Relaxed surfaces of Sc5SbTe4 (I4/m)

Miller indices refer to the conventional cell with roughly a = 9.3 Å, c = 5.9 Å. A slab's termination, or an adsorbate's site, needn't be the most stable one. Unless it was free, the lattice is the bulk crystal's, which may come from another functional.

A (001) slab with Sc2Te8 beyond the crystal's formula (6 Sb, 32 Sc and 32 Te atoms), relaxed in r2SCAN+rVV10:
70
Lattice="13.1136 0 0 0 13.1136 0 0 0 23.6867" pbc="T T F"
Te 7.932 4.049 7.296
Te 3.893 5.266 7.334
Sb 0 6.557 7.31
Te 9.22 7.848 7.334
Te 5.181 9.064 7.296
Te 2.515 1.375 7.381
Te 11.819 2.653 7.405
Te 1.294 10.461 7.405
Te 10.598 11.739 7.381
Sc 0 0 7.639
Sc 1.285 3.955 7.717
Sc 10.532 5.265 7.696
Sc 6.557 6.557 7.682
Sc 2.581 7.849 7.696
Sc 11.829 9.158 7.717
Sc 7.82 3.959 10.123
Sc 5.293 9.155 10.123
Sc 4.012 5.236 10.241
Sc 9.101 7.878 10.241
Sc 2.609 1.271 10.253
Te 5.241 2.579 10.294
Sc 0 6.557 10.289
Te 7.872 10.535 10.294
Sc 10.504 11.843 10.253
Sb 0 0 10.4
Te 9.143 1.317 10.366
Sc 11.784 2.564 10.362
Sc 1.33 10.549 10.362
Te 3.97 11.797 10.366
Sc 6.557 0 10.542
Te 10.484 5.232 10.512
Sb 6.557 6.557 10.486
Te 2.629 7.882 10.512
Te 1.321 3.928 10.552
Te 11.793 9.185 10.552
Sc 0 0 13.145
Te 7.877 3.928 13.134
Te 5.236 9.185 13.134
Te 3.927 5.232 13.175
Sb 0 6.557 13.201
Te 9.186 7.882 13.175
Sb 6.557 0 13.286
Te 2.587 1.317 13.321
Sc 5.227 2.564 13.325
Sc 7.887 10.549 13.325
Te 10.527 11.797 13.321
Sc 9.166 1.271 13.434
Te 11.798 2.579 13.393
Sc 10.569 5.236 13.446
Sc 6.557 6.557 13.398
Sc 2.544 7.878 13.446
Te 1.315 10.535 13.393
Sc 3.948 11.843 13.434
Sc 1.263 3.959 13.564
Sc 11.85 9.155 13.564
Sc 6.557 0 16.048
Sc 7.841 3.955 15.97
Sc 3.976 5.265 15.991
Sc 0 6.557 16.005
Sc 9.138 7.849 15.991
Sc 5.272 9.158 15.97
Te 9.072 1.375 16.306
Te 5.263 2.653 16.282
Te 7.851 10.461 16.282
Te 4.041 11.739 16.306
Te 1.376 4.049 16.39
Te 10.45 5.266 16.352
Sb 6.557 6.557 16.377
Te 2.664 7.848 16.352
Te 11.738 9.064 16.39

A (001) slab with Sc4Te8 beyond the crystal's formula (6 Sb, 34 Sc and 32 Te atoms), relaxed in r2SCAN+rVV10:
72
Lattice="13.1136 0 0 0 13.1136 0 0 0 23.6867" pbc="T T F"
Te 12.016 2.74 7.193
Te 10.493 11.897 7.22
Te 8.001 3.856 7.254
Te 3.961 5.274 7.306
Sb 0.015 6.577 7.284
Te 9.21 7.797 7.257
Te 5.212 9.021 7.283
Te 1.245 10.454 7.326
Te 2.566 1.399 7.357
Sc 0.071 0.003 7.618
Sc 1.416 4.032 7.749
Sc 10.576 5.267 7.742
Sc 6.59 6.513 7.711
Sc 2.594 7.851 7.69
Sc 11.792 9.13 7.702
Sc 9.625 1.501 7.775
Sc 5.332 9.138 10.111
Sc 2.629 1.282 10.239
Sc 11.782 2.578 10.222
Sc 7.884 3.963 10.179
Sc 4.008 5.225 10.225
Sc 9.101 7.834 10.172
Sc 10.545 11.875 10.16
Te 5.274 2.577 10.348
Sc 13.107 6.58 10.259
Sc 1.285 10.552 10.294
Sb 0.025 0.025 10.365
Te 7.896 10.528 10.352
Te 3.946 11.77 10.364
Te 9.125 1.301 10.536
Sb 6.555 6.531 10.504
Te 2.634 7.893 10.508
Te 11.764 9.197 10.516
Te 1.319 3.935 10.568
Te 10.512 5.237 10.553
Sc 6.501 13.069 10.59
Sc 0.056 0.044 13.097
Te 9.158 7.876 13.134
Te 5.238 9.179 13.119
Te 7.907 3.917 13.17
Te 3.922 5.221 13.179
Sb 0.002 6.583 13.183
Te 10.545 11.812 13.151
Te 2.611 1.343 13.323
Te 11.774 2.585 13.335
Te 1.283 10.536 13.339
Sb 6.532 13.088 13.321
Sc 5.272 2.561 13.392
Sc 6.564 6.533 13.427
Sc 3.928 11.831 13.448
Sc 9.125 1.239 13.527
Sc 10.57 5.28 13.515
Sc 2.549 7.889 13.462
Sc 11.787 9.151 13.508
Sc 7.888 10.536 13.465
Sc 1.225 3.975 13.576
Sc 9.095 7.847 15.945
Sc 5.141 9.082 15.938
Sc 10.045 11.612 15.912
Sc 7.879 3.984 15.985
Sc 3.963 5.262 15.996
Sc 13.08 6.6 15.975
Sc 6.485 13.111 16.069
Te 3.991 11.715 16.329
Te 5.312 2.659 16.361
Te 1.345 4.093 16.403
Te 10.461 5.316 16.429
Sb 6.541 6.537 16.403
Te 2.595 7.84 16.381
Te 11.669 9.258 16.432
Te 9.178 1.217 16.467
Te 7.655 10.374 16.494

A (001) slab with Sc6Te8 beyond the crystal's formula (6 Sb, 36 Sc and 32 Te atoms), relaxed in r2SCAN+rVV10:
74
Lattice="13.1136 0 0 0 13.1136 0 0 0 23.6867" pbc="T T F"
Te 12.071 2.733 7.109
Te 1.043 10.381 7.109
Te 2.684 1.223 7.194
Te 7.988 3.868 7.247
Te 3.957 5.341 7.221
Te 9.157 7.772 7.221
Te 5.126 9.246 7.247
Te 10.43 11.891 7.194
Sb 0 6.557 7.272
Sc 0 0 7.609
Sc 1.434 4.042 7.716
Sc 10.581 5.242 7.727
Sc 6.557 6.557 7.72
Sc 2.533 7.872 7.727
Sc 11.68 9.072 7.716
Sc 9.672 1.526 7.768
Sc 3.442 11.587 7.768
Sc 2.596 1.234 10.113
Sc 11.829 2.575 10.135
Sc 4.019 5.272 10.138
Sc 9.094 7.841 10.138
Sc 1.284 10.538 10.135
Sc 10.517 11.879 10.113
Sc 7.842 3.979 10.152
Sc 0 6.557 10.234
Sc 5.272 9.134 10.152
Sb 0 0 10.352
Te 5.248 2.586 10.398
Te 7.865 10.527 10.398
Te 9.152 1.336 10.542
Te 1.351 3.92 10.528
Sb 6.557 6.557 10.513
Te 11.762 9.193 10.528
Te 3.961 11.777 10.542
Sc 6.557 0 10.615
Te 10.504 5.227 10.552
Te 2.609 7.887 10.552
Sc 0 0 13.072
Te 2.595 1.336 13.145
Te 3.947 5.227 13.135
Te 9.166 7.887 13.135
Te 10.518 11.777 13.145
Te 7.908 3.92 13.158
Sb 0 6.557 13.174
Te 5.206 9.193 13.158
Sb 6.557 0 13.335
Te 11.805 2.586 13.289
Te 1.309 10.527 13.289
Sc 1.285 3.979 13.535
Sc 10.576 5.272 13.548
Sc 6.557 6.557 13.452
Sc 2.538 7.841 13.548
Sc 11.829 9.134 13.535
Sc 9.153 1.234 13.574
Sc 5.273 2.575 13.552
Sc 7.841 10.538 13.552
Sc 3.961 11.879 13.574
Sc 3.115 1.526 15.918
Sc 9.999 11.587 15.918
Sc 7.99 4.042 15.97
Sc 4.024 5.242 15.959
Sc 0 6.557 15.966
Sc 9.09 7.872 15.959
Sc 5.123 9.072 15.97
Sc 6.557 0 16.078
Te 1.431 3.868 16.44
Sb 6.557 6.557 16.415
Te 11.683 9.246 16.44
Te 9.241 1.223 16.493
Te 10.513 5.341 16.465
Te 2.6 7.772 16.465
Te 3.873 11.891 16.493
Te 5.514 2.733 16.577
Te 7.599 10.381 16.577

A (001) slab with SbScTe4 beyond the crystal's formula (8 Sb, 36 Sc and 32 Te atoms), relaxed in r2SCAN+rVV10:
76
Lattice="9.2727 0 0 0 18.5454 0 0 0 23.6867" pbc="T T F"
Te 6.485 0.935 7.13
Te 8.368 6.452 7.122
Te 2.827 8.375 7.139
Sb 4.616 4.656 7.219
Te 6.5 10.174 7.224
Te 0.907 2.814 7.286
Te 0.899 11.96 7.27
Sb 4.688 13.906 7.324
Te 8.29 15.81 7.345
Te 2.782 17.743 7.379
Sc 3.767 1.933 7.729
Sc 7.306 3.719 7.717
Sc 1.919 5.598 7.741
Sc 5.584 7.331 7.733
Sc 3.74 11.248 7.678
Sc 7.412 13.02 7.702
Sc 5.506 16.626 7.689
Sc 9.248 0.013 7.765
Sc 0.009 9.215 7.755
Sc 8.326 6.539 10.085
Sc 2.721 8.317 10.081
Sc 4.656 4.679 10.196
Sc 6.584 10.181 10.198
Sc 0.921 11.981 10.205
Sc 0.907 2.715 10.26
Sc 4.638 13.934 10.275
Te 1.85 14.818 10.33
Sc 8.376 15.825 10.291
Sc 2.717 17.628 10.365
Sb 9.203 0.024 10.517
Te 3.732 1.862 10.515
Te 7.412 3.711 10.496
Sb 0.022 9.249 10.545
Te 3.739 11.092 10.476
Te 7.446 12.99 10.522
Te 5.551 16.752 10.47
Te 1.821 5.543 10.559
Te 5.542 7.452 10.56
Sb 4.614 4.661 13.142
Te 8.367 6.457 13.127
Te 2.815 8.366 13.128
Te 6.463 0.919 13.165
Te 0.897 2.817 13.211
Te 6.497 10.198 13.191
Te 0.905 12.047 13.172
Sb 4.706 13.885 13.17
Te 8.358 15.703 13.217
Sc 1.92 14.826 13.322
Sc 3.729 11.194 13.427
Sc 5.533 16.629 13.396
Te 2.786 17.636 13.357
Sc 9.271 18.52 13.412
Sc 3.716 1.928 13.482
Sc 7.325 3.728 13.489
Sc 9.253 9.23 13.49
Sc 1.915 5.592 13.606
Sc 5.583 7.37 13.602
Sc 4.627 4.694 15.932
Sc 2.717 8.311 15.946
Sc 4.661 13.896 15.922
Sc 6.497 0.889 15.985
Sc 0.896 2.661 16.009
Sc 8.325 6.578 15.954
Sc 6.603 10.19 15.969
Sc 0.869 11.976 15.957
Sc 8.403 15.829 15.997
Te 1.854 14.711 16.308
Te 5.619 16.644 16.342
Sb 9.221 0.003 16.363
Te 3.738 1.949 16.417
Te 3.729 11.095 16.401
Te 7.409 3.735 16.463
Te 1.81 5.534 16.548
Sb 0.021 9.253 16.467
Te 5.541 7.457 16.564
Te 7.424 12.975 16.557

A (001) slab with SbSc3Te4 beyond the crystal's formula (4 Sb, 18 Sc and 16 Te atoms), relaxed in r2SCAN+rVV10:
38
Lattice="9.2727 0 0 0 9.2727 0 0 0 23.6867" pbc="T T F"
Te 6.488 0.899 7.248
Te 0.878 2.709 7.28
Sb 4.664 4.611 7.289
Te 8.284 6.509 7.29
Te 2.814 8.437 7.337
Sc 3.709 1.955 7.707
Sc 7.386 3.737 7.699
Sc 5.494 7.297 7.699
Sc 0.03 9.233 7.759
Sc 6.549 0.912 10.201
Sc 0.936 2.719 10.201
Sc 4.602 4.655 10.21
Sc 8.388 6.544 10.211
Sc 2.699 8.334 10.293
Te 1.835 5.541 10.36
Te 3.737 1.83 10.52
Te 7.429 3.726 10.507
Te 5.545 7.432 10.511
Sb 9.265 0.005 10.551
Sb 4.644 4.631 13.136
Te 6.48 0.91 13.18
Te 0.9 2.807 13.167
Te 8.364 6.477 13.176
Te 2.801 8.368 13.326
Sc 1.937 5.575 13.394
Sc 3.7 1.918 13.485
Sc 7.36 3.725 13.486
Sc 5.522 7.365 13.476
Sc 0.034 9.254 13.477
Sc 4.606 4.676 15.928
Sc 6.523 0.899 15.987
Sc 0.928 2.682 15.979
Sc 8.415 6.612 15.988
Te 1.823 5.472 16.35
Sb 9.245 0.025 16.398
Te 3.758 1.927 16.406
Te 7.421 3.737 16.439
Te 5.625 7.4 16.397

A (001) slab with Sc2Te6 beyond the crystal's formula (8 Sb, 42 Sc and 38 Te atoms), relaxed in r2SCAN+rVV10:
88
Lattice="13.1136 0 0 0 13.1136 0 0 0 26.6156" pbc="T T F"
Te 12.12 2.611 7.226
Sb 13.028 6.742 7.206
Te 7.957 4.013 7.326
Te 3.901 5.248 7.29
Te 5.183 9.055 7.339
Te 1.249 10.544 7.296
Te 10.325 11.724 7.327
Te 9.187 7.818 7.359
Sc 10.542 5.245 7.64
Sc 1.228 4.395 7.676
Sc 6.564 6.533 7.665
Sc 2.575 7.884 7.652
Sc 11.725 9.227 7.676
Sc 12.776 12.897 7.675
Sc 11.813 2.569 10.207
Sc 7.824 3.932 10.195
Sc 5.291 9.148 10.207
Sc 1.29 10.58 10.249
Sc 10.519 11.844 10.21
Te 9.152 1.323 10.295
Te 5.21 2.573 10.25
Sc 3.974 5.252 10.255
Sc 0.024 6.524 10.258
Sc 9.103 7.867 10.29
Te 7.858 10.517 10.322
Te 3.966 11.797 10.277
Sb 0.032 0.033 10.429
Te 1.356 3.871 10.421
Te 10.484 5.226 10.442
Sb 6.55 6.539 10.453
Te 2.623 7.907 10.456
Te 11.788 9.163 10.474
Sc 6.56 0.004 10.577
Sc 2.662 1.218 10.693
Te 10.497 11.789 13.137
Sc 0 0 13.308
Sb 6.557 0 13.308
Sc 9.11 1.289 13.308
Sc 5.275 2.557 13.291
Te 11.77 2.619 13.288
Te 7.888 3.941 13.3
Sc 1.274 4.019 13.266
Te 3.949 5.21 13.293
Sc 10.572 5.299 13.3
Sb 0 6.557 13.308
Sc 6.557 6.557 13.308
Sc 2.542 7.814 13.315
Te 9.165 7.904 13.323
Sc 11.84 9.095 13.35
Te 5.226 9.172 13.315
Te 1.344 10.495 13.327
Sc 7.839 10.557 13.324
Sc 4.004 11.824 13.308
Te 2.617 1.325 13.478
Sc 10.452 11.895 15.922
Sc 6.554 13.11 16.038
Te 1.325 3.95 16.141
Te 10.491 5.206 16.159
Sb 6.564 6.574 16.162
Te 2.629 7.888 16.174
Te 11.757 9.242 16.195
Sb 13.081 13.08 16.186
Te 9.148 1.317 16.338
Te 5.255 2.596 16.294
Sc 4.01 5.246 16.326
Te 3.961 11.791 16.32
Sc 2.595 1.27 16.406
Sc 11.824 2.533 16.366
Sc 7.823 3.965 16.409
Sc 13.09 6.589 16.358
Sc 9.139 7.861 16.361
Sc 5.289 9.182 16.42
Sc 1.3 10.545 16.408
Te 7.903 10.54 16.365
Sc 0.338 0.216 18.94
Sc 1.389 3.887 18.94
Sc 11.886 8.718 18.94
Sc 10.539 5.229 18.963
Sc 6.549 6.581 18.951
Sc 2.571 7.869 18.975
Te 2.789 1.389 19.289
Te 11.865 2.569 19.32
Te 7.93 4.059 19.276
Te 3.926 5.295 19.257
Te 9.213 7.865 19.326
Te 5.156 9.101 19.29
Sb 0.085 6.371 19.41
Te 0.993 10.503 19.39

A (001) slab with Sc4Te6 beyond the crystal's formula (6 Sb, 34 Sc and 30 Te atoms), relaxed in r2SCAN+rVV10:
70
Lattice="9.2727 0 0 0 18.5454 0 0 0 26.6156" pbc="T T F"
Te 7.856 6.399 7.27
Te 2.76 8.371 7.296
Te 6.895 10.463 7.367
Sc 5.566 8.067 7.698
Sc 9.217 8.797 7.678
Te 3.728 1.806 10.19
Te 7.394 3.665 10.247
Te 1.855 5.475 10.223
Sc 8.342 6.513 10.181
Sc 2.711 8.347 10.222
Te 1.855 14.819 10.21
Te 5.534 16.688 10.196
Sb 0 18.535 10.179
Sc 6.571 10.25 10.326
Te 3.707 11.18 10.252
Te 7.459 13.07 10.321
Te 5.515 7.42 10.449
Sb 0.02 9.312 10.428
Sc 0.895 2.678 10.522
Sc 6.573 0.87 10.562
Sc 4.608 4.555 10.557
Sc 4.656 13.923 10.62
Sc 8.371 15.868 10.601
Sc 2.689 17.628 10.569
Sc 0.926 12.073 10.739
Te 8.368 6.46 13.092
Sc 3.727 11.192 13.225
Sc 0 0 13.308
Te 6.464 0.898 13.304
Sc 3.686 1.904 13.315
Te 0.9 2.782 13.268
Sc 7.379 3.686 13.317
Sb 4.646 4.617 13.275
Sc 1.914 5.543 13.282
Te 2.794 8.356 13.268
Sc 0 9.273 13.308
Te 6.479 10.189 13.347
Sc 7.359 13.003 13.333
Sb 4.627 13.929 13.341
Sc 1.894 14.86 13.298
Te 8.373 15.763 13.348
Sc 5.587 16.641 13.301
Te 2.808 17.648 13.311
Sc 5.546 7.354 13.391
Te 0.904 12.085 13.523
Sc 8.347 6.472 15.876
Sc 6.584 0.917 16.046
Sc 0.901 2.678 16.014
Sc 4.617 4.622 15.995
Sc 4.665 13.99 16.059
Sc 8.378 15.867 16.094
Sc 2.699 17.676 16.054
Sb 9.252 9.233 16.188
Te 3.757 11.125 16.167
Te 1.813 5.476 16.295
Sc 2.701 8.296 16.289
Sb 0 0.011 16.436
Te 3.739 1.857 16.42
Te 7.417 3.726 16.406
Te 5.566 7.366 16.363
Sc 6.562 10.198 16.394
Sc 0.931 12.033 16.434
Te 7.418 13.071 16.393
Te 1.879 14.88 16.369
Te 5.544 16.74 16.426
Sc 0.055 9.749 18.937
Sc 3.707 10.478 18.918
Te 2.377 8.082 19.249
Te 6.513 10.175 19.32
Te 1.416 12.147 19.345

A (001) slab with Sc2Te6 beyond the crystal's formula (8 Sb, 42 Sc and 38 Te atoms), relaxed in r2SCAN+rVV10:
88
Lattice="9.2727 0 0 0 18.5454 0 0 0 29.5445" pbc="T T F"
Te 7.893 6.289 7.324
Te 2.789 8.28 7.274
Te 6.913 10.35 7.282
Sc 9.24 8.697 7.636
Sc 5.594 7.958 7.657
Sb 9.267 0.009 10.242
Te 3.724 1.831 10.161
Te 1.862 5.474 10.241
Sc 2.741 8.335 10.2
Sc 6.592 10.257 10.235
Te 3.724 11.191 10.163
Te 7.466 13.053 10.234
Te 1.943 14.816 10.195
Te 7.393 3.658 10.25
Sc 8.353 6.511 10.265
Te 5.463 16.751 10.272
Te 5.536 7.407 10.43
Sb 0.044 9.305 10.363
Sc 0.924 12.103 10.621
Sc 2.663 17.633 10.648
Sc 6.594 0.857 10.661
Sc 0.904 2.699 10.677
Sc 4.617 4.572 10.702
Sc 4.705 13.958 10.663
Sc 3.693 1.924 13.132
Sc 3.733 11.21 13.094
Sc 7.361 13.027 13.128
Sc 1.92 14.844 13.114
Sc 7.362 3.706 13.206
Sc 1.936 5.538 13.218
Sc 0.013 9.246 13.211
Sc 5.576 16.616 13.225
Sc 9.239 18.521 13.166
Te 8.366 6.457 13.261
Sc 5.533 7.344 13.325
Te 2.803 8.362 13.273
Te 6.484 10.183 13.273
Te 8.369 15.751 13.302
Te 0.912 12.068 13.425
Te 6.452 0.909 13.465
Te 0.894 2.799 13.492
Sb 4.647 4.621 13.471
Sb 4.633 13.912 13.456
Te 2.797 17.648 13.459
Te 3.724 1.841 16.12
Sb 9.262 9.288 16.073
Te 3.742 11.11 16.052
Te 7.457 13 16.079
Te 1.839 14.807 16.085
Sb 0.003 18.543 16.088
Sc 8.376 6.565 16.22
Te 5.54 16.703 16.243
Te 7.425 3.726 16.271
Sc 4.623 4.663 16.334
Te 1.834 5.547 16.271
Te 5.543 7.452 16.284
Sc 2.701 8.371 16.327
Sc 6.548 10.203 16.338
Sc 8.333 15.839 16.319
Sc 6.548 0.882 16.417
Sc 0.943 11.986 16.412
Sc 4.67 13.934 16.378
Sc 2.717 17.61 16.431
Sc 0.903 2.699 16.451
Sc 0.02 9.337 18.842
Sc 3.713 1.806 18.923
Sc 3.733 11.21 18.867
Sc 7.315 13.052 18.883
Sc 1.974 14.821 18.897
Sc 9.204 18.497 18.881
Te 8.373 6.502 19.115
Sb 4.593 4.604 19.181
Te 6.443 0.856 19.311
Sc 7.317 3.652 19.31
Sc 1.895 5.574 19.344
Sc 5.556 7.398 19.28
Te 2.774 8.435 19.304
Te 6.516 10.251 19.294
Sb 4.642 13.9 19.303
Te 8.446 15.703 19.272
Te 2.693 17.638 19.349
Te 0.913 2.718 19.382
Te 0.912 12.078 19.384
Sc 4.669 5.212 21.908
Sc 8.315 5.951 21.887
Te 6.016 7.62 22.221
Te 6.996 3.559 22.262
Te 1.847 5.629 22.271
